Relaxed structures from a DFT study of interstitial H near the interface of SiO2 on Si(110)

They can include metastable forms and reference structures, such as a clean host or a free molecule. Learned potentials proposed many of the starting structures, and made any amorphous part.

A periodic cell (H7O73Si152, net moment 1 μB), relaxed in r2SCAN:
232
Lattice="10.8886 0 0 0 11.5491 0 -0.1241 0.8352 31.0585" pbc="T T T"
Si 1.521 0.283 0.614
Si 7.956 2.152 0.61
Si 7.997 6.062 0.641
Si 2.93 6.073 0.736
Si 1.46 7.893 0.697
Si 2.766 9.853 0.729
Si 6.65 0.207 0.839
Si 2.921 2.175 0.813
Si 8.091 9.918 0.805
Si 1.683 4.124 0.897
Si 6.699 4.122 0.851
Si 6.721 8.024 0.86
Si 9.526 2.19 2.436
Si 0.039 0.289 2.497
Si 0.032 4.115 2.541
Si 9.537 6.042 2.476
Si 0.016 7.958 2.569
Si 9.561 9.906 2.63
Si 4.135 6.053 2.731
Si 4.048 9.863 2.709
Si 5.405 0.225 2.796
Si 4.096 2.164 2.81
Si 5.422 4.099 2.786
Si 5.454 7.987 2.809
Si 1.323 0.272 4.513
Si 8.215 2.186 4.463
Si 1.303 4.12 4.544
Si 8.211 6.033 4.484
Si 1.326 7.958 4.546
Si 6.863 0.254 4.61
Si 2.661 2.198 4.629
Si 6.859 4.107 4.603
Si 2.679 6.035 4.567
Si 6.876 7.973 4.638
Si 2.669 9.888 4.585
Si 8.229 9.894 4.587
Si 9.527 2.189 6.435
Si -0.002 0.27 6.467
Si 5.446 0.269 6.495
Si 4.077 2.195 6.506
Si -0.012 4.117 6.488
Si 5.452 4.115 6.496
Si 4.078 6.037 6.472
Si 9.524 6.039 6.452
Si -0.005 7.958 6.489
Si 5.445 7.964 6.509
Si 4.077 9.892 6.484
Si 9.546 9.891 6.516
Si 1.367 0.27 8.392
Si 6.791 0.267 8.419
Si 2.723 2.196 8.424
Si 8.153 2.191 8.364
Si 1.359 4.119 8.402
Si 6.795 4.117 8.419
Si 2.727 6.039 8.402
Si 8.148 6.046 8.375
Si 1.367 7.961 8.406
Si 6.787 7.968 8.438
Si 2.724 9.891 8.416
Si 8.151 9.891 8.414
Si 4.071 2.193 10.345
Si 9.516 2.191 10.289
Si -0.017 4.123 10.31
Si 5.432 4.118 10.339
Si 4.076 6.044 10.33
Si 9.514 6.049 10.295
Si -0.004 7.967 10.329
Si 9.523 9.889 10.324
Si -0.01 11.816 10.312
Si 5.429 11.816 10.337
Si 5.432 7.971 10.364
Si 4.069 9.891 10.353
Si 2.686 2.194 12.248
Si 8.149 2.19 12.211
Si 1.337 4.128 12.234
Si 2.706 6.048 12.242
Si 8.152 6.051 12.219
Si 8.167 9.892 12.248
Si 1.337 11.812 12.25
Si 6.797 11.806 12.243
Si 6.796 4.122 12.251
Si 1.343 7.971 12.271
Si 6.794 7.981 12.289
Si 2.704 9.895 12.28
Si 4.072 2.18 14.14
Si 9.522 2.189 14.116
Si -0.027 4.121 14.148
Si 4.086 6.066 14.148
Si 9.501 6.057 14.14
Si 5.414 4.11 14.161
Si -0.02 7.972 14.204
Si 5.419 7.993 14.217
Si 4.039 9.901 14.232
Si 9.502 9.888 14.184
Si -0.021 11.813 14.178
Si 5.42 11.818 14.152
Si 8.207 2.197 16.046
Si 1.453 4.105 15.976
Si 2.71 6.064 16.04
Si 8.072 6.051 16.005
Si 2.764 2.164 16.076
Si 6.783 4.093 16.068
Si 8.08 9.905 16.066
Si 1.319 11.848 16.121
Si 6.781 11.852 16.06
Si 1.295 7.965 16.17
Si 6.706 7.988 16.197
Si 2.661 9.895 16.18
Si 9.494 5.941 17.83
Si 0.166 4.193 17.875
Si 4.107 2.181 18.018
Si 9.626 2.331 17.951
Si 5.442 4.109 18.014
Si 4.019 5.984 17.977
Si 10.678 7.963 18.024
Si 9.417 9.966 17.969
Si 5.435 11.794 17.985
Si 5.276 7.939 18.149
Si -0.05 11.825 18.061
Si 3.977 9.97 18.16
O 8.583 5.518 19.149
H 3.206 2.184 19.211
O 8.584 2.768 19.161
O 0.987 4.338 19.314
O 3.085 5.946 19.332
O 6.408 11.702 19.31
O 6.353 4.134 19.397
O 8.53 10.099 19.361
O 0.854 11.612 19.425
O 6.095 7.673 19.576
O 3.121 10.281 19.55
Si 7.935 4.145 19.724
Si 1.894 5.331 20.225
Si 7.41 10.855 20.242
Si 0.277 7.925 20.311
Si 1.767 10.661 20.372
O 1.028 6.566 20.809
O 1.055 9.27 20.783
H 9.839 7.948 20.956
Si 6.093 8.195 21.099
O 6.65 9.712 21.098
O 8.229 4.138 21.288
O 8.034 11.921 21.278
O 2.492 4.505 21.466
O 4.603 8.251 21.748
O 1.978 11.46 21.752
O 6.949 7.209 22.079
O 3.122 2.1 22.39
O 4.942 4.01 22.396
Si 3.349 3.694 22.539
Si 8.71 4.607 22.735
Si 7.675 0.854 22.777
O 6.569 2.022 22.837
O 9.157 6.171 22.813
Si 2.099 0.982 22.954
O 9.979 3.74 23.201
Si 8.063 7.281 23.268
O 0.72 1.705 23.403
Si 6.063 3.433 23.429
Si 4.438 8.371 23.355
O 8.405 8.87 23.431
O 9.044 1.29 23.474
O 7.372 4.365 23.641
O 7.034 11.184 23.586
O 3.197 9.306 23.748
Si 10.209 2.3 23.907
O 4.144 6.889 23.958
O 5.808 8.959 23.996
O 2.895 4.056 24.063
Si 7.224 9.722 24.189
O 2.674 11.788 24.28
H 0.389 9.205 24.438
O 0.774 10.062 24.628
O 7.756 6.869 24.828
Si 2.374 10.266 24.763
O 5.303 3.319 24.871
Si 3.844 3.845 25.368
O 10.057 2.516 25.51
Si 3.602 6.767 25.481
O 2.014 7.152 25.497
O 10.246 7.182 25.808
O 7.576 9.896 25.757
Si 8.776 6.487 26.031
O 9.016 4.887 26.066
O 3.925 5.302 26.082
O 4.397 7.874 26.34
O 2.841 10.006 26.302
H 6.747 12.252 26.316
O 3.211 2.765 26.373
Si 0.794 7.002 26.544
Si 9.378 3.421 26.659
Si 6.783 10.873 26.796
O 5.289 10.322 26.965
O 0.951 5.513 27.126
Si 4.077 9.286 27.065
O 8.054 2.786 27.355
O 8.169 7.032 27.426
O 1.371 1.276 27.58
Si 2.598 2.303 27.783
O 0.957 8.05 27.759
O 10.401 3.537 27.904
Si 0.718 4.498 28.345
O 7.486 10.793 28.251
O 9.879 11.944 28.332
O 9.69 9.34 28.512
O 2.049 3.618 28.586
O 3.878 8.874 28.623
O 3.697 1.519 28.675
Si 7.429 3.341 28.748
O 7.376 4.941 28.672
Si 0.56 12.028 28.726
Si 7.445 6.535 28.778
Si 0.365 9.076 28.848
O 1.135 10.506 28.815
O 5.904 2.847 28.866
O 5.955 7.156 28.897
Si 8.948 10.733 28.889
Si 4.773 7.987 29.649
Si 4.783 2.083 29.73
O 0.345 5.298 29.709
H 10.44 5.847 29.764
O 8.301 2.905 30.059
O 8.379 6.898 30.083
O 0.692 1.2 30.173
O 0.49 8.485 30.346
O 3.777 6.984 30.446
O 8.884 10.838 30.496
O 5.503 0.914 30.583
H 3.554 10.687 30.621
O 3.995 3.083 30.727
O 5.513 8.992 30.674
H 5.622 5.031 30.774

A periodic cell (H7O73Si152, charge -1), relaxed in r2SCAN:
232
Lattice="10.8886 0 0 0 11.5491 0 -0.1241 0.8352 31.0585" pbc="T T T"
Si 2.767 6.048 0.215
Si 1.489 4.088 0.541
Si 1.534 0.309 0.62
Si 1.378 7.874 0.644
Si 7.937 2.19 0.652
Si 7.992 6.103 0.651
Si 2.705 9.832 0.712
Si 2.897 2.215 0.798
Si 6.76 8.098 0.842
Si 8.112 9.991 0.84
Si 6.637 0.247 0.875
Si 6.684 4.162 0.859
Si 9.517 2.205 2.449
Si 0.043 0.313 2.503
Si 0.036 4.115 2.456
Si 9.531 6.043 2.474
Si 3.933 6.055 2.52
Si 0.015 7.955 2.573
Si 9.589 9.924 2.636
Si 5.346 7.944 2.703
Si 4 9.871 2.682
Si 5.33 0.257 2.782
Si 4.064 2.23 2.8
Si 5.347 4.191 2.757
Si 8.167 2.205 4.441
Si 1.315 0.289 4.513
Si 1.298 4.145 4.484
Si 2.689 6.047 4.508
Si 8.174 6.047 4.455
Si 1.313 7.953 4.544
Si 6.803 7.971 4.539
Si 8.174 9.896 4.539
Si 6.817 0.269 4.579
Si 2.642 2.222 4.624
Si 6.808 4.133 4.562
Si 2.643 9.893 4.573
Si 10.849 0.276 6.445
Si 9.492 2.202 6.407
Si 10.847 4.131 6.422
Si 4.052 6.044 6.436
Si 9.488 6.053 6.423
Si 5.422 0.276 6.479
Si 4.061 2.208 6.495
Si 5.433 4.129 6.477
Si 5.425 7.968 6.46
Si 10.854 7.968 6.47
Si 4.056 9.896 6.465
Si 9.501 9.894 6.477
Si 8.134 2.198 8.347
Si 1.337 0.272 8.37
Si 6.771 0.272 8.402
Si 2.696 2.201 8.404
Si 1.331 4.126 8.352
Si 6.774 4.123 8.401
Si 2.706 6.045 8.373
Si 8.129 6.052 8.356
Si 1.341 7.966 8.388
Si 6.764 7.972 8.401
Si 2.701 9.894 8.398
Si 8.129 9.894 8.392
Si 4.048 2.195 10.328
Si 9.5 2.193 10.271
Si -0.031 4.125 10.278
Si 5.412 4.121 10.324
Si 4.052 6.046 10.308
Si 9.495 6.05 10.277
Si -0.019 7.968 10.317
Si 5.414 7.971 10.338
Si 4.05 9.892 10.336
Si 9.503 9.888 10.306
Si -0.027 11.815 10.298
Si 5.41 11.818 10.323
Si 2.674 2.191 12.238
Si 8.137 2.187 12.197
Si 1.324 4.126 12.21
Si 6.779 4.118 12.239
Si 2.695 6.045 12.231
Si 8.139 6.047 12.205
Si 8.152 9.888 12.234
Si 1.323 11.807 12.238
Si 6.782 11.803 12.233
Si 1.33 7.968 12.26
Si 6.776 7.976 12.272
Si 2.694 9.891 12.271
Si 4.062 2.171 14.134
Si 9.514 2.181 14.102
Si -0.033 4.114 14.133
Si 9.492 6.05 14.126
Si 4.076 6.057 14.142
Si 5.414 11.81 14.15
Si 5.407 4.102 14.158
Si -0.025 7.965 14.197
Si 5.413 7.983 14.215
Si 4.031 9.893 14.227
Si 9.491 9.879 14.173
Si -0.028 11.804 14.171
Si 8.205 2.184 16.035
Si 1.449 4.092 15.968
Si 8.069 6.04 15.996
Si 2.71 6.05 16.042
Si 2.762 2.15 16.077
Si 6.78 4.081 16.067
Si 8.075 9.89 16.061
Si 1.313 11.833 16.12
Si 6.777 11.839 16.062
Si 1.294 7.953 16.166
Si 6.697 7.973 16.206
Si 2.664 9.883 16.184
Si 9.496 5.924 17.818
Si 9.625 2.312 17.94
Si 0.166 4.174 17.871
Si 4.114 2.164 18.021
Si 5.452 4.093 18.023
Si 4.019 5.961 17.984
Si 10.681 7.944 18.021
Si 9.411 9.94 17.967
Si 5.448 11.777 18.003
Si -0.056 11.803 18.061
Si 5.272 7.916 18.179
Si 3.982 9.956 18.172
O 8.579 2.748 19.145
O 8.578 5.505 19.133
H 3.214 2.171 19.214
O 0.985 4.314 19.314
O 3.093 5.903 19.345
O 6.42 11.684 19.331
O 6.36 4.119 19.411
O 8.514 10.049 19.355
O 0.851 11.593 19.424
O 6.062 7.634 19.62
O 3.125 10.276 19.561
Si 7.948 4.129 19.722
Si 1.893 5.3 20.234
Si 0.279 7.904 20.309
Si 7.416 10.815 20.256
Si 1.764 10.647 20.378
O 1.03 6.543 20.804
O 1.059 9.249 20.773
H 9.842 7.927 20.954
Si 6.087 8.158 21.146
O 6.635 9.681 21.106
O 8.296 4.12 21.274
O 8.085 11.86 21.289
O 2.474 4.473 21.484
O 4.608 8.192 21.823
O 1.962 11.445 21.758
O 6.972 7.188 22.116
O 3.102 2.076 22.428
O 4.941 3.968 22.363
Si 3.348 3.67 22.556
Si 8.731 4.59 22.738
Si 7.692 0.813 22.778
O 6.611 2.006 22.765
O 9.186 6.152 22.811
Si 2.08 0.949 22.979
O 9.964 3.697 23.251
Si 8.097 7.258 23.303
O 0.7 1.666 23.43
Si 6.082 3.4 23.38
Si 4.429 8.317 23.433
O 9.027 1.247 23.544
O 8.401 8.855 23.469
O 6.992 11.148 23.547
O 7.364 4.366 23.598
O 3.188 9.261 23.799
Si 10.199 2.261 23.971
O 4.104 6.847 24.048
O 2.946 4.056 24.085
O 5.81 8.91 24.054
Si 7.212 9.711 24.212
O 2.654 11.738 24.291
O 0.764 10.03 24.659
O 5.35 3.244 24.825
H 0.325 9.191 24.822
Si 2.361 10.225 24.81
O 7.842 6.826 24.863
Si 3.917 3.786 25.37
O 10.095 2.478 25.575
Si 3.643 6.686 25.602
O 2.049 6.943 25.765
O 7.572 9.967 25.765
O 10.343 7.122 25.851
O 9.102 4.844 26.104
O 4.056 5.213 26.13
Si 8.868 6.444 26.068
H 6.589 0.746 26.17
O 3.284 2.67 26.327
O 2.843 9.96 26.338
O 4.427 7.845 26.392
Si 9.452 3.396 26.748
Si 0.791 7.007 26.78
Si 6.73 10.963 26.755
O 5.285 10.31 26.97
Si 4.089 9.261 27.109
O 8.097 2.791 27.409
O 8.284 7.024 27.448
O 1.396 1.296 27.579
O 0.769 5.716 27.714
Si 2.658 2.282 27.757
O 0.9 8.277 27.752
O 10.471 3.505 27.995
O 7.447 11.058 28.194
O 9.865 12.103 28.348
O 2.166 3.638 28.499
O 9.587 9.515 28.452
Si 0.748 4.411 28.649
O 3.745 1.494 28.662
O 7.411 4.965 28.686
O 3.917 8.87 28.671
Si 7.442 3.366 28.784
Si 7.515 6.56 28.787
O 6.04 7.22 28.804
Si 0.544 12.133 28.753
O 5.91 2.88 28.868
Si 0.236 9.211 28.879
O 1.067 10.606 28.889
Si 8.885 10.916 28.872
Si 4.805 2.086 29.732
Si 4.959 8.088 29.655
H 2.128 6.829 29.83
O 8.285 2.919 30.104
O 8.375 6.955 30.111
O 0.703 1.328 30.183
O 0.453 4.71 30.203
O 0.228 8.66 30.39
O 5.798 9.193 30.49
O 8.811 10.984 30.476
O 5.542 0.929 30.582
H 3.542 10.667 30.64
O 3.997 3.068 30.729
H 5.66 5.011 30.74
O 4.22 7.141 30.721

A periodic cell (H7O73Si152, charge -1), relaxed in r2SCAN:
232
Lattice="10.8886 0 0 0 11.5491 0 -0.1241 0.8352 31.0585" pbc="T T T"
Si 1.856 4.201 0.099
Si 1.493 0.376 0.605
Si 7.921 2.192 0.62
Si 2.936 2.238 0.74
Si 7.972 6.088 0.654
Si 2.697 9.917 0.736
Si 6.653 0.219 0.824
Si 2.914 6.172 0.765
Si 1.418 7.946 0.75
Si 6.648 4.159 0.85
Si 6.756 8.085 0.873
Si 8.123 9.963 0.86
Si 0.134 4.141 2.29
Si 9.521 2.287 2.422
Si 0.01 0.363 2.491
Si 9.547 6.007 2.457
Si 10.855 7.971 2.597
Si 5.345 0.278 2.749
Si 3.996 9.91 2.702
Si 9.58 9.957 2.663
Si 4.039 2.228 2.787
Si 5.391 4.14 2.796
Si 4.081 6.077 2.771
Si 5.393 8.021 2.765
Si 8.187 2.219 4.431
Si 1.246 4.149 4.423
Si 8.19 6.064 4.443
Si 1.3 0.32 4.499
Si 1.3 7.981 4.55
Si 6.813 0.301 4.571
Si 2.627 2.251 4.618
Si 6.838 4.141 4.6
Si 2.635 6.049 4.593
Si 6.837 7.999 4.591
Si 2.629 9.923 4.583
Si 8.178 9.935 4.567
Si 10.855 0.299 6.447
Si 9.496 2.219 6.406
Si 10.855 4.145 6.408
Si 9.492 6.064 6.42
Si 5.414 0.299 6.471
Si 4.049 2.227 6.49
Si 5.43 4.142 6.49
Si 4.051 6.06 6.475
Si 5.419 7.99 6.48
Si 10.847 7.987 6.48
Si 4.048 9.919 6.471
Si 9.506 9.921 6.496
Si 8.133 2.213 8.343
Si 1.325 4.139 8.35
Si 1.338 0.291 8.374
Si 6.765 0.291 8.395
Si 2.694 2.22 8.406
Si 6.773 4.138 8.41
Si 2.698 6.059 8.397
Si 8.127 6.066 8.353
Si 1.337 7.984 8.394
Si 6.763 7.988 8.413
Si 2.697 9.912 8.404
Si 8.125 9.914 8.4
Si -0.03 0.282 10.298
Si 5.407 0.285 10.32
Si 4.045 2.211 10.329
Si 9.494 2.207 10.27
Si -0.036 4.138 10.277
Si 5.41 4.134 10.33
Si 4.05 6.059 10.322
Si 9.491 6.064 10.276
Si -0.026 7.983 10.319
Si 5.411 7.985 10.346
Si 4.048 9.907 10.339
Si 9.499 9.906 10.312
Si 2.669 2.205 12.237
Si 8.132 2.201 12.196
Si 1.317 4.138 12.21
Si 6.776 4.132 12.242
Si 2.688 6.059 12.237
Si 8.135 6.061 12.205
Si 8.146 9.903 12.237
Si 1.319 11.821 12.237
Si 6.776 11.818 12.231
Si 1.324 7.983 12.261
Si 6.773 7.99 12.276
Si 2.689 9.905 12.271
Si 4.054 2.185 14.133
Si 9.507 2.194 14.101
Si -0.04 4.126 14.132
Si 4.069 6.07 14.144
Si 9.486 6.062 14.126
Si 5.407 11.824 14.147
Si 5.399 4.115 14.157
Si -0.034 7.978 14.196
Si 5.405 7.996 14.213
Si 4.024 9.906 14.225
Si 9.484 9.893 14.174
Si -0.035 11.817 14.167
Si 8.197 2.198 16.034
Si 1.439 4.105 15.968
Si 2.697 6.064 16.038
Si 8.062 6.051 15.996
Si 2.752 2.163 16.074
Si 6.771 4.093 16.063
Si 8.066 9.904 16.06
Si 1.304 11.846 16.114
Si 6.769 11.853 16.06
Si 1.283 7.966 16.164
Si 6.691 7.986 16.198
Si 2.653 9.896 16.178
Si 9.485 5.933 17.82
Si 9.614 2.325 17.94
Si 0.158 4.186 17.873
Si 4.1 2.176 18.017
Si 5.435 4.105 18.013
Si 4.008 5.977 17.975
Si 10.666 7.956 18.017
Si 9.399 9.954 17.966
Si 5.435 11.789 17.997
Si -0.067 11.815 18.052
Si 5.267 7.928 18.163
Si 3.973 9.965 18.162
O 8.565 2.759 19.143
O 8.568 5.513 19.137
H 3.201 2.184 19.211
O 0.983 4.325 19.313
O 3.081 5.929 19.336
O 6.403 11.693 19.328
O 6.343 4.131 19.4
O 8.506 10.069 19.356
O 0.844 11.601 19.411
O 6.066 7.646 19.599
O 3.116 10.277 19.551
Si 7.928 4.138 19.718
Si 1.888 5.317 20.23
Si 0.266 7.914 20.304
Si 7.4 10.827 20.254
Si 1.754 10.653 20.364
O 1.018 6.554 20.801
O 1.046 9.259 20.766
H 9.829 7.937 20.949
Si 6.09 8.158 21.128
O 6.625 9.686 21.1
O 8.253 4.123 21.274
O 8.056 11.875 21.292
O 2.485 4.499 21.477
O 1.956 11.454 21.74
O 4.615 8.179 21.81
O 6.983 7.182 22.085
O 3.097 2.089 22.387
O 4.943 3.977 22.374
Si 3.349 3.68 22.544
Si 8.721 4.588 22.729
Si 7.682 0.817 22.788
O 6.598 2.007 22.802
O 9.19 6.145 22.797
Si 2.082 0.965 22.953
O 9.963 3.695 23.212
Si 8.107 7.261 23.272
O 0.704 1.675 23.42
Si 6.076 3.41 23.402
Si 4.448 8.31 23.42
O 8.42 8.858 23.412
O 9.032 1.245 23.53
O 7.368 4.366 23.615
O 6.999 11.146 23.566
O 3.216 9.268 23.784
Si 10.199 2.268 23.949
O 4.122 6.843 24.042
O 5.835 8.892 24.037
O 2.927 4.04 24.074
Si 7.239 9.693 24.189
O 2.672 11.754 24.257
O 0.781 10.041 24.611
O 5.336 3.27 24.843
O 7.842 6.855 24.837
H 0.354 9.193 24.752
Si 2.377 10.243 24.773
Si 3.882 3.776 25.372
O 10.081 2.51 25.547
Si 3.606 6.685 25.578
O 2.006 6.968 25.662
O 7.643 9.903 25.737
O 10.296 7.168 25.934
O 9.082 4.881 26.103
O 3.981 5.209 26.13
Si 8.818 6.477 26.084
O 3.261 2.627 26.302
O 2.847 9.999 26.307
H 6.791 12.252 26.292
O 4.37 7.835 26.408
Si 9.428 3.42 26.719
Si 0.807 6.985 26.749
O 5.321 10.301 26.841
Si 6.817 10.87 26.766
Si 4.097 9.295 27.061
O 8.073 2.813 27.369
O 8.135 7.028 27.433
O 1.379 1.18 27.543
O 0.864 5.64 27.601
Si 2.635 2.18 27.718
O 1.02 8.202 27.779
O 10.434 3.503 27.971
O 7.479 10.786 28.235
O 9.858 11.956 28.337
O 2.103 3.499 28.473
O 9.682 9.356 28.544
O 3.738 1.401 28.618
Si 0.748 4.379 28.597
O 3.936 9.004 28.641
Si 7.403 3.361 28.747
O 7.295 4.959 28.68
Si 0.536 12.056 28.748
O 5.895 2.8 28.798
Si 7.402 6.555 28.794
O 5.919 7.203 28.881
Si 0.352 9.114 28.922
Si 8.928 10.746 28.908
O 1.103 10.55 28.952
Si 4.829 1.969 29.673
Si 4.863 8.155 29.674
H 2.702 5.219 29.986
O 8.257 2.937 30.068
O 0.407 4.785 30.127
O 8.299 6.951 30.095
O 0.669 1.304 30.153
O 0.46 8.484 30.398
O 5.623 0.822 30.494
O 8.859 10.874 30.509
O 3.915 7.299 30.638
O 5.734 9.183 30.562
O 4.083 2.902 30.744
H 3.522 10.707 30.657
H 5.546 5.061 30.791

A periodic cell (H7O73Si152, charge -1), relaxed in r2SCAN:
232
Lattice="10.8886 0 0 0 11.5491 0 -0.1241 0.8352 31.0585" pbc="T T T"
Si 1.523 4.088 0.52
Si 1.562 0.274 0.596
Si 7.965 6.089 0.641
Si 1.405 7.931 0.636
Si 7.946 2.146 0.662
Si 2.821 6.051 0.707
Si 2.771 9.839 0.723
Si 2.912 2.195 0.755
Si 6.693 8.035 0.842
Si 8.075 9.935 0.763
Si 6.633 0.208 0.868
Si 6.696 4.127 0.859
Si 0.031 4.107 2.422
Si 9.54 6.045 2.442
Si 0.035 0.28 2.466
Si 9.523 2.184 2.45
Si 0.024 7.959 2.561
Si 9.553 9.896 2.588
Si 4.056 6.053 2.71
Si 4.016 9.877 2.711
Si 5.345 0.255 2.787
Si 4.054 2.213 2.783
Si 5.395 4.129 2.776
Si 5.397 7.991 2.773
Si 8.203 6.039 4.446
Si 1.3 0.276 4.491
Si 8.191 2.195 4.453
Si 1.292 4.127 4.464
Si 1.303 7.965 4.545
Si 8.192 9.899 4.531
Si 6.828 0.27 4.583
Si 2.637 2.205 4.61
Si 6.839 4.123 4.588
Si 2.658 6.045 4.574
Si 6.843 7.966 4.591
Si 2.644 9.894 4.585
Si 10.861 0.275 6.442
Si 9.505 2.198 6.417
Si 10.856 4.127 6.418
Si 9.501 6.05 6.422
Si 5.431 0.277 6.479
Si 4.061 2.203 6.484
Si 5.44 4.122 6.483
Si 4.066 6.043 6.465
Si 5.435 7.97 6.483
Si 10.858 7.97 6.477
Si 4.064 9.898 6.47
Si 9.509 9.899 6.475
Si 1.342 4.126 8.347
Si 1.348 0.275 8.367
Si 6.777 0.277 8.402
Si 2.706 2.203 8.399
Si 8.141 2.2 8.35
Si 6.78 4.124 8.406
Si 2.711 6.049 8.386
Si 8.135 6.053 8.352
Si 1.349 7.972 8.389
Si 6.774 7.976 8.415
Si 2.711 9.898 8.402
Si 8.136 9.9 8.388
Si 5.418 0.277 10.322
Si 4.056 2.203 10.324
Si 9.507 2.2 10.27
Si -0.025 4.131 10.27
Si 5.42 4.128 10.327
Si 4.062 6.054 10.314
Si 9.503 6.057 10.271
Si -0.014 7.976 10.314
Si 5.423 7.98 10.347
Si 4.058 9.9 10.339
Si 9.511 9.898 10.3
Si -0.019 11.823 10.293
Si 2.679 2.204 12.23
Si 8.144 2.2 12.193
Si 1.33 4.138 12.201
Si 6.789 4.131 12.238
Si 2.699 6.059 12.228
Si 8.147 6.06 12.198
Si 8.16 9.901 12.227
Si 1.329 11.82 12.232
Si 6.79 11.816 12.229
Si 1.335 7.982 12.255
Si 6.786 7.99 12.275
Si 2.699 9.904 12.269
Si 4.068 2.19 14.124
Si 9.518 2.2 14.096
Si -0.028 4.131 14.122
Si 4.084 6.076 14.132
Si 9.499 6.068 14.117
Si 5.417 11.829 14.141
Si 5.411 4.119 14.152
Si -0.019 7.983 14.191
Si 5.419 8.002 14.213
Si 4.037 9.911 14.221
Si 9.498 9.898 14.164
Si -0.023 11.823 14.163
Si 8.203 2.208 16.024
Si 1.457 4.114 15.952
Si 2.717 6.073 16.026
Si 8.067 6.06 15.979
Si 8.076 9.915 16.044
Si 2.772 2.175 16.068
Si 6.776 4.104 16.064
Si 1.323 11.859 16.106
Si 6.778 11.862 16.051
Si 1.304 7.976 16.156
Si 6.702 7.998 16.203
Si 2.672 9.91 16.177
Si 0.166 4.197 17.848
Si 9.496 5.947 17.794
Si 9.624 2.337 17.925
Si 9.422 9.969 17.939
Si 4.118 2.194 18.016
Si 5.449 4.127 18.027
Si 4.018 6.001 17.972
Si 10.677 7.967 17.995
Si -0.05 11.832 18.042
Si 5.46 11.812 17.999
Si 5.273 7.954 18.175
Si 3.987 9.993 18.169
O 8.575 2.78 19.121
O 8.573 5.536 19.104
H 3.208 2.192 19.201
O 0.993 4.334 19.283
O 3.057 5.977 19.306
O 8.535 10.088 19.327
O 6.453 11.736 19.31
O 6.365 4.152 19.407
O 0.853 11.62 19.404
O 3.122 10.308 19.549
O 6.042 7.683 19.622
Si 7.955 4.162 19.712
Si 1.878 5.343 20.204
Si 7.45 10.866 20.237
Si 0.247 7.927 20.288
Si 1.753 10.664 20.362
O 1.047 9.262 20.73
O 0.983 6.559 20.775
H 9.806 7.965 20.92
Si 6.085 8.229 21.144
O 6.664 9.737 21.077
O 8.332 4.156 21.252
O 8.138 11.905 21.262
O 2.491 4.538 21.443
O 4.616 8.323 21.828
O 1.924 11.437 21.755
O 6.959 7.244 22.101
O 3.072 2.1 22.253
O 4.94 3.98 22.316
Si 3.349 3.676 22.48
O 6.637 2.043 22.702
Si 8.735 4.631 22.728
Si 7.725 0.857 22.751
O 9.172 6.196 22.794
Si 2.098 0.993 22.924
O 9.972 3.744 23.243
Si 6.083 3.418 23.337
Si 8.087 7.307 23.29
O 0.724 1.7 23.414
Si 4.443 8.396 23.446
O 8.398 8.901 23.449
O 9.045 1.299 23.54
O 7.01 11.194 23.503
O 7.351 4.399 23.558
O 3.209 9.335 23.852
Si 10.227 2.309 23.962
O 2.921 3.977 24.018
O 4.135 6.889 23.971
O 5.819 8.98 24.096
Si 7.236 9.775 24.207
O 2.78 11.848 24.213
O 5.339 3.225 24.771
O 7.791 6.866 24.829
Si 2.538 10.389 24.897
O 0.95 10.169 25.042
Si 3.891 3.741 25.31
Si 3.538 6.645 25.469
O 1.936 6.848 25.468
O 10.145 2.542 25.566
O 7.628 10.076 25.74
O 10.258 6.98 25.934
H 0.707 9.691 25.852
O 3.993 5.189 26.022
O 8.89 4.81 26.057
Si 8.746 6.423 26.072
H 6.053 12.027 26.222
O 3.279 2.628 26.287
O 3.261 10.245 26.347
O 4.227 7.769 26.38
Si 9.457 3.449 26.724
Si 0.826 7.045 26.65
Si 6.686 10.85 26.831
Si 4.138 9.165 27.174
O 1.039 8.501 27.324
O 5.607 9.778 27.334
O 8.034 7.002 27.397
O 8.194 2.743 27.461
O 1.471 1.154 27.567
Si 2.674 2.204 27.72
O 1.165 5.84 27.683
O 10.511 3.766 27.904
O 7.506 11.292 28.139
O 9.496 9.533 28.367
O 9.941 12.133 28.361
O 2.178 3.551 28.476
O 3.81 1.466 28.615
Si 0.885 4.524 28.554
H 10.446 7.449 28.677
O 3.748 8.742 28.693
Si 0.096 8.861 28.732
Si 0.619 11.937 28.724
Si 7.515 3.317 28.813
O 7.463 4.915 28.759
Si 7.398 6.517 28.788
Si 8.924 10.958 28.814
O 5.982 2.836 28.902
O 5.857 7.021 28.894
O 0.962 10.391 28.854
Si 4.834 2.054 29.707
Si 4.733 7.897 29.667
O 0.824 1.198 30.137
O 8.352 2.877 30.145
O 0.615 4.87 30.119
O 8.25 7.004 30.091
O 0.328 8.618 30.403
O 8.789 10.976 30.435
O 3.79 6.899 30.524
O 5.525 0.891 30.592
O 5.512 8.937 30.634
H 3.589 10.689 30.64
O 4.014 3.039 30.699
H 5.622 5 30.782
